Relaxed crystal structures

InGeTe (R-3m), relaxed in PBEsol:
{"group": "R-3m", "cell": {"a": 4.185, "c": 36.543}, "sites": [["In", "6c", 0, 0, 0.2489], ["Ge", "6c", 0, 0, 0.1772], ["Te", "6c", 0, 0, 0.3783]]}

Sc2GeTe4 (C2/m), relaxed in r2SCAN+rVV10:
{"group": "C2/m", "cell": {"a": 14.076, "b": 4.138, "c": 7.138, "beta": 99.81}, "sites": [["Sc", "4i", 0.7473, 0, 0.2555], ["Ge", "2a", 0, 0, 0], ["Te", "4i", 0.1276, 0, 0.3742], ["Te", "4i", 0.3734, 0, 0.1219]]}
